Relaxed structures from a DFT study of the asymmetric 81° grain boundary (4 -1 -3)/(2 -1 -15) in D023 Al3Zr

They can include metastable forms and reference structures, such as a clean host or a free molecule. Learned potentials proposed many of the starting structures, and made any amorphous part.

A form of the boundary (204 Al and 68 Zr atoms), relaxed in r2SCAN:
272
Lattice="9.0065 0 0.0005 -4.445 15.9222 -0.0084 4.3611 5.4579 33.063" pbc="T T T"
Al 4.503 0 0
Al -1.537 13.452 0.122
Al 5.89 10.995 0.233
Zr 4.205 8.498 0.335
Al 2.729 6.064 0.469
Zr 1.252 3.643 0.604
Al 8.562 1.141 0.692
Al 2.537 14.59 0.835
Al 0.945 12.13 0.964
Al -0.629 9.682 1.064
Al 6.792 7.219 1.179
Zr 5.096 4.707 1.301
Al 3.622 2.272 1.413
Zr -2.301 15.76 1.574
Al 4.998 13.244 1.675
Al 3.432 10.806 1.811
Al 1.855 8.363 1.914
Al 0.264 5.89 2.017
Al 7.668 3.432 2.14
Zr 5.972 0.904 2.242
Al 0.052 14.4 2.418
Zr -1.414 11.965 2.548
Al 5.899 9.514 2.597
Al 4.318 7.029 2.757
Al 1.148 2.094 2.946
Al 2.756 4.533 2.893
Al 4.094 15.509 3.063
Zr 2.405 13.039 3.23
Al 0.957 10.628 3.377
Al 6.813 5.743 3.526
Zr -0.486 8.225 3.471
Al 5.174 3.179 3.735
Al 3.646 0.794 3.869
Al -2.427 14.167 3.932
Al 4.975 11.727 4.118
Zr 3.311 9.273 4.211
Al 1.906 6.836 4.302
Al 7.667 1.844 4.426
Zr 0.414 4.385 4.408
Al 1.591 15.344 4.739
Al 5.924 8.067 4.897
Al -1.504 10.457 4.943
Al 0.057 12.879 4.883
Zr 4.241 5.448 5.128
Zr -3.224 16.452 5.226
Al 2.699 3.026 5.51
Al 4.079 14.016 5.452
Al 6.909 4.162 5.683
Al -0.461 6.694 5.742
Al 2.412 11.531 5.725
Al 0.993 9.139 5.87
Al -0.836 15.161 6.195
Zr 5.1 1.723 6.257
Zr -2.343 12.748 6.391
Al 4.946 10.127 6.538
Al 9.086 2.598 6.699
Al 2.035 5.442 6.771
Al 3.464 7.796 6.829
Al 3.18 16.297 6.752
Al 6.023 6.53 6.943
Zr 7.601 8.856 7.284
Zr 1.438 13.771 7.266
Al -0.085 11.371 7.415
Al 5.583 15.086 7.623
Al 4.046 12.46 7.673
Al -1.94 17.134 7.651
Zr 8.634 5.059 7.895
Al 6.007 4.178 8.106
Al 0.994 7.548 8.201
Zr 2.261 10.144 8.41
Zr 3.419 3.563 8.576
Al 6.328 11.076 8.607
Al -0.968 14.434 8.855
Al 3.326 15.003 9.028
Al 4.318 6.165 9.147
Al 9.806 2.82 9.211
Al 6.993 6.752 9.187
Zr 7.143 1.921 9.419
Al -0.013 17.02 9.604
Al 5.582 13.445 9.651
Al 1.691 5.369 9.795
Al -0.762 9.736 9.91
Zr 5.369 8.722 9.966
Al 2.697 12.639 9.993
Al 0.017 12.212 10.32
Al 7.97 4.553 10.446
Zr 6.239 16.301 10.378
Al 2.645 8.054 10.531
Al 5.287 3.798 10.745
Zr -0.033 7.197 11.008
Al 6.222 11.29 11.183
Zr 0.947 14.803 11.178
Al 2.65 3.039 11.255
Al 3.588 15.861 11.323
Al 3.594 10.568 11.405
Al 6.209 6.558 11.722
Al 8.924 2.352 11.76
Al -1.762 14.043 11.8
Zr 3.509 5.685 11.966
Al 0.914 9.86 11.993
Al 1.707 17.499 12.158
Zr 4.487 13.339 12.338
Al 7.162 9.094 12.479
Al 9.83 4.994 12.616
Al -0.905 16.675 12.587
Al 1.776 12.528 12.711
Al 4.443 8.378 12.905
Zr 7.093 4.17 13
Al 5.465 15.948 13.176
Zr -0.914 11.819 13.339
Al 1.755 7.608 13.4
Al 4.407 3.474 13.538
Al 2.632 15.171 13.657
Al 5.363 11.052 13.81
Zr 10.741 2.638 13.922
Al 8.059 6.868 13.913
Al -0.017 14.451 14.033
Zr 2.655 10.335 14.298
Al 5.316 6.123 14.388
Al 3.577 17.839 14.457
Al 6.29 13.68 14.573
Al 8.963 9.515 14.726
Al 2.626 5.365 14.853
Zr 0.869 17.06 14.859
Al 3.582 12.938 15.05
Al 8.939 4.597 15.347
Zr 6.253 8.826 15.318
Al -1.809 16.352 15.428
Al 0.876 12.199 15.524
Al 3.54 8.028 15.687
Al 6.229 3.845 15.82
Zr 4.496 15.534 15.822
Al 7.18 11.428 16.043
Al 3.529 3.102 16.289
Zr 9.842 7.33 16.285
Al 1.778 14.864 16.401
Al 4.462 10.682 16.525
Al 7.145 6.516 16.655
Zr -0.919 14.05 16.77
Al 5.394 18.278 16.766
Al 1.743 9.952 17.012
Zr 4.427 5.846 17.233
Al 2.694 17.535 17.235
Al 5.383 13.352 17.369
Al 8.047 9.181 17.531
Al 10.732 5.028 17.627
Zr 2.669 12.554 17.737
Al -0.017 16.784 17.708
Al 5.341 8.442 18.005
Zr 8.054 4.32 18.197
Al 6.296 16.015 18.202
Al -0.04 11.865 18.329
Al 2.632 7.7 18.483
Al 5.345 3.541 18.598
Al 3.606 15.258 18.668
Zr 6.268 11.045 18.757
Al 8.94 6.929 19.022
Al 0.863 14.512 19.142
Zr -1.818 18.742 19.134
Al 3.56 10.328 19.245
Al 6.29 6.209 19.398
Al 4.516 17.906 19.517
Zr 9.837 9.561 19.716
Al 7.168 13.772 19.655
Al 3.457 5.432 19.879
Al 4.48 13.002 20.15
Zr 1.83 17.21 20.055
Al 7.147 8.852 20.344
Al -0.908 16.386 20.439
Al 9.827 4.705 20.468
Al 1.76 12.286 20.576
Zr 4.435 8.041 20.717
Al 7.215 3.881 20.897
Al 8.008 11.52 21.062
Zr 5.414 15.695 21.089
Al 10.685 7.337 21.255
Al 2.713 14.822 21.333
Al -0.001 19.028 21.295
Al 5.335 5.519 21.732
Al 5.329 10.812 21.65
Al 6.272 18.341 21.8
Zr 7.976 6.577 21.877
Al 2.701 10.09 21.872
Zr 8.956 14.183 22.047
Al 3.635 17.582 22.31
Al 6.278 13.326 22.524
Al 0.953 16.828 22.609
Zr 2.684 5.079 22.677
Al 8.906 9.168 22.735
Al 6.226 8.741 23.063
Al 9.685 11.644 23.145
Zr 3.554 12.659 23.089
Al 7.232 16.011 23.26
Al 3.341 7.935 23.404
Al 8.935 4.36 23.451
Zr 1.779 19.459 23.636
Al -0.883 18.56 23.844
Al 1.93 14.628 23.868
Al 4.605 15.215 23.908
Al 5.597 6.378 24.027
Al 9.89 6.946 24.2
Al 2.594 10.305 24.448
Zr 5.503 17.817 24.479
Zr 6.661 11.236 24.645
Al 7.928 13.832 24.854
Al 2.916 17.202 24.949
Zr 0.288 16.321 25.16
Al 10.863 4.246 25.404
Al 3.34 6.294 25.432
Al 4.877 8.92 25.382
Al 9.008 10.009 25.64
Zr 7.485 7.609 25.789
Zr 1.321 12.524 25.771
Al 2.9 14.85 26.112
Al 5.458 13.584 26.226
Al 5.742 5.083 26.303
Al 6.888 15.939 26.285
Al -0.164 18.782 26.356
Al 3.976 11.254 26.517
Zr 11.266 8.632 26.664
Zr 3.823 19.657 26.799
Al 9.758 6.219 26.86
Al 7.929 12.241 27.185
Al 6.51 9.849 27.331
Al 9.384 14.686 27.313
Al 2.014 17.218 27.372
Al 6.224 18.354 27.545
Al 4.843 7.364 27.603
Zr 12.147 4.928 27.829
Zr 4.681 15.932 27.927
Al 10.427 10.923 28.113
Al 8.866 8.501 28.173
Al 2.998 13.313 28.158
Al 7.332 6.036 28.316
Zr 8.509 16.995 28.648
Al 1.256 19.536 28.629
Zr 5.612 12.107 28.844
Al 7.017 14.544 28.754
Al 3.948 9.653 28.937
Al 11.349 7.213 29.123
Al 5.277 20.586 29.186
Al 3.748 18.201 29.32
Al 2.11 15.638 29.529
Zr 9.409 13.155 29.584
Al 7.965 10.752 29.678
Zr 6.518 8.341 29.825
Al 4.828 5.871 29.992
Al 7.775 19.286 30.109
Al 6.166 16.847 30.162
Al 4.605 14.351 30.298
Zr 10.336 9.415 30.507
Al 3.023 11.866 30.458
Al 8.871 6.98 30.638
Zr 2.951 20.476 30.813
Al 1.254 17.948 30.916
Al 8.659 15.49 31.038
Al 7.068 13.017 31.141
Al 5.491 10.574 31.244
Al 3.924 8.136 31.38
Zr 11.224 5.62 31.481
Al 5.301 19.108 31.642
Zr 3.826 16.673 31.754
Al 2.131 14.161 31.877
Al 9.552 11.699 31.991
Al 7.977 9.25 32.091
Al 6.386 6.79 32.22
Al 0.361 20.239 32.363
Zr 7.67 17.737 32.451
Al 6.194 15.316 32.587
Zr 4.718 12.882 32.72
Al 3.032 10.385 32.822
Al 10.46 7.928 32.933
